Relaxed crystal structures

La31SnO32Se8S16 (Cm), relaxed in r2SCAN:
{"group": "Cm", "cell": {"a": 16.266, "b": 17.04, "c": 26.035, "beta": 89.81}, "sites": [["Sn", "2a", 0.0101, 0, 0.0138], ["Sn", "2a", 0.2524, 0, 0.0058], ["La", "2a", 0.498, 0, -0.0017], ["La", "2a", 0.7535, 0, -0.0029], ["La", "2a", -0.0003, 0, 0.5002], ["La", "2a", 0.2497, 0, 0.5002], ["La", "2a", 0.4995, 0, 0.5002], ["La", "2a", 0.7497, 0, 0.5002], ["La", "2a", 0.1259, 0, 0.2503], ["La", "2a", 0.3759, 0, 0.25], ["La", "2a", 0.626, 0, 0.2493], ["La", "2a", 0.8761, 0, 0.2498], ["La", "2a", 0.1233, 0, 0.7523], ["La", "2a", 0.3723, 0, 0.7513], ["La", "2a", 0.6231, 0, 0.7485], ["La", "2a", 0.8739, 0, 0.7503], ["La", "4b", 0.0016, 0.2484, 0.004], ["La", "4b", 0.2511, 0.2483, 0.005], ["La", "4b", -0.0004, 0.25, 0.5057], ["La", "4b", 0.2497, 0.2499, 0.5057], ["La", "4b", 0.1259, 0.2502, 0.2553], ["La", "4b", 0.376, 0.2501, 0.2554], ["La", "4b", 0.123, 0.2484, 0.7569], ["La", "4b", 0.3737, 0.2501, 0.7553], ["La", "4b", 0.0004, 0.1197, 0.3435], ["La", "4b", 0.2505, 0.1198, 0.3434], ["La", "4b", 0.5006, 0.1195, 0.3433], ["La", "4b", 0.7504, 0.1195, 0.3432], ["La", "4b", -0.0054, 0.1197, 0.8454], ["La", "4b", 0.2511, 0.1218, 0.845], ["La", "4b", 0.499, 0.1188, 0.8432], ["La", "4b", 0.7475, 0.1183, 0.8427], ["La", "4b", 0.129, 0.1212, 0.0955], ["La", "4b", 0.3766, 0.1197, 0.0931], ["La", "4b", 0.6257, 0.1185, 0.0911], ["La", "4b", 0.8763, 0.1198, 0.092], ["La", "4b", 0.1242, 0.1195, 0.5938], ["La", "4b", 0.3742, 0.1196, 0.5938], ["La", "4b", 0.6242, 0.1197, 0.5936], ["La", "4b", 0.8741, 0.1196, 0.5937], ["O", "2a", 0.0005, 0, 0.2947], ["O", "2a", 0.2508, 0, 0.2948], ["O", "2a", 0.5012, 0, 0.2942], ["O", "2a", 0.7505, 0, 0.2939], ["O", "2a", -0.0014, 0, 0.7966], ["O", "2a", 0.2466, 0, 0.7992], ["O", "2a", 0.4986, 0, 0.793], ["O", "2a", 0.7471, 0, 0.7922], ["O", "2a", 0.123, 0, 0.0505], ["O", "2a", 0.3728, 0, 0.0453], ["O", "2a", 0.6262, 0, 0.0419], ["O", "2a", 0.8885, 0, 0.0387], ["O", "2a", 0.1245, 0, 0.5449], ["O", "2a", 0.3742, 0, 0.5448], ["O", "2a", 0.6243, 0, 0.5447], ["O", "2a", 0.8746, 0, 0.5447], ["O", "4b", 0.0008, 0.2501, 0.3057], ["O", "4b", 0.2506, 0.2503, 0.3057], ["O", "4b", -0.0022, 0.2498, 0.8062], ["O", "4b", 0.2487, 0.2487, 0.8063], ["O", "4b", 0.1253, 0.25, 0.0554], ["O", "4b", 0.3779, 0.2521, 0.0556], ["O", "4b", 0.1244, 0.25, 0.556], ["O", "4b", 0.3744, 0.25, 0.5561], ["O", "4b", 0.0042, 0.116, 0.0407], ["O", "4b", 0.2512, 0.1236, 0.0466], ["O", "4b", 0.5005, 0.1233, 0.0418], ["O", "4b", 0.7532, 0.1222, 0.042], ["O", "4b", -0.0006, 0.123, 0.5436], ["O", "4b", 0.2495, 0.1229, 0.5437], ["O", "4b", 0.4993, 0.1231, 0.5435], ["O", "4b", 0.7495, 0.1231, 0.5434], ["O", "4b", 0.1257, 0.1232, 0.2933], ["O", "4b", 0.3758, 0.1231, 0.2933], ["O", "4b", 0.6258, 0.1228, 0.293], ["O", "4b", 0.8758, 0.123, 0.2932], ["O", "4b", 0.1234, 0.1214, 0.7975], ["O", "4b", 0.3726, 0.1233, 0.7935], ["O", "4b", 0.623, 0.1236, 0.7924], ["O", "4b", 0.873, 0.1233, 0.7927], ["Se", "2a", -0.0002, 0, 0.156], ["Se", "2a", 0.2512, 0, 0.157], ["Se", "2a", 0.5019, 0, 0.1548], ["Se", "2a", 0.753, 0, 0.153], ["Se", "2a", -0.0005, 0, 0.6564], ["Se", "2a", 0.2484, 0, 0.657], ["Se", "2a", 0.4975, 0, 0.6555], ["Se", "2a", 0.7494, 0, 0.655], ["Se", "2a", 0.1251, 0, 0.4056], ["Se", "2a", 0.3753, 0, 0.4056], ["Se", "2a", 0.6252, 0, 0.4056], ["Se", "2a", 0.875, 0, 0.4056], ["Se", "2a", 0.0796, 0, 0.9248], ["Se", "2a", 0.3786, 0, 0.9026], ["Se", "2a", 0.6229, 0, 0.9052], ["Se", "2a", 0.8619, 0, 0.9013], ["S", "4b", 0.0005, 0.1873, 0.1743], ["S", "4b", 0.2521, 0.1874, 0.1759], ["S", "4b", 0.5018, 0.186, 0.1747], ["S", "4b", 0.7513, 0.1859, 0.1744], ["S", "4b", -0.0007, 0.1861, 0.6755], ["S", "4b", 0.2483, 0.186, 0.6757], ["S", "4b", 0.4993, 0.1872, 0.6755], ["S", "4b", 0.7482, 0.1873, 0.6755], ["S", "4b", 0.125, 0.1866, 0.4252], ["S", "4b", 0.3751, 0.1866, 0.4252], ["S", "4b", 0.6251, 0.1867, 0.4251], ["S", "4b", 0.875, 0.1866, 0.4252], ["S", "4b", 0.124, 0.1876, 0.926], ["S", "4b", 0.3763, 0.1865, 0.9256], ["S", "4b", 0.6261, 0.1861, 0.9248], ["S", "4b", 0.8724, 0.1867, 0.9254]]}
